Relaxed crystal structures

Mn3Ni3As2 (R3m), relaxed in r2SCAN:
{"group": "R3m", "cell": {"a": 4.035, "c": 24.304}, "sites": [["As", "3a", 0, 0, 0], ["As", "3a", 0, 0, 0.8009], ["Mn", "3a", 0, 0, 0.2004], ["Mn", "3a", 0, 0, 0.3991], ["Mn", "3a", 0, 0, 0.6038], ["Ni", "3a", 0, 0, 0.5004], ["Ni", "3a", 0, 0, 0.702], ["Ni", "3a", 0, 0, 0.9006]]}

MnNiAs (P63mc), relaxed in r2SCAN:
{"group": "P6_3mc", "cell": {"a": 3.958, "c": 12.765}, "sites": [["As", "2a", 0, 0, 0], ["As", "2b", "1/3", "2/3", 0.2495], ["Ni", "2a", 0, 0, 0.1929], ["Ni", "2b", "1/3", "2/3", 0.4378], ["Mn", "2b", "1/3", "2/3", 0.6256], ["Mn", "2b", "1/3", "2/3", 0.8587]]}

MnNiAs (Cmc21), relaxed in r2SCAN:
{"group": "Cmc2_1", "cell": {"a": 3.738, "b": 21.504, "c": 6.278}, "sites": [["Mn", "4a", 0, 0.5197, 0.978], ["Mn", "4a", 0, 0.1469, 0.043], ["Mn", "4a", 0, 0.1786, 0.5462], ["Ni", "4a", 0, 0.9407, 0.1356], ["Ni", "4a", 0, 0.6065, 0.3651], ["Ni", "4a", 0, 0.7192, 0.8708], ["As", "4a", 0, 0.0444, 0.2597], ["As", "4a", 0, 0.6174, 0.7527], ["As", "4a", 0, 0.7156, 0.2549]]}

MnNiAs (R3m), relaxed in r2SCAN:
{"group": "R3m", "cell": {"a": 3.953, "c": 28.637}, "sites": [["As", "3a", 0, 0, 0], ["As", "3a", 0, 0, 0.7783], ["As", "3a", 0, 0, 0.2215], ["Ni", "3a", 0, 0, 0.0865], ["Ni", "3a", 0, 0, 0.8634], ["Ni", "3a", 0, 0, 0.3052], ["Mn", "3a", 0, 0, 0.3889], ["Mn", "3a", 0, 0, 0.4924], ["Mn", "3a", 0, 0, 0.6022]]}

MnNiAs (P63mc), relaxed in PBE:
{"group": "P6_3mc", "cell": {"a": 3.982, "c": 12.749}, "sites": [["As", "2a", 0, 0, 0], ["As", "2b", "1/3", "2/3", 0.2494], ["Ni", "2a", 0, 0, 0.194], ["Ni", "2b", "1/3", "2/3", 0.4385], ["Mn", "2b", "1/3", "2/3", 0.6275], ["Mn", "2b", "1/3", "2/3", 0.8582]]}
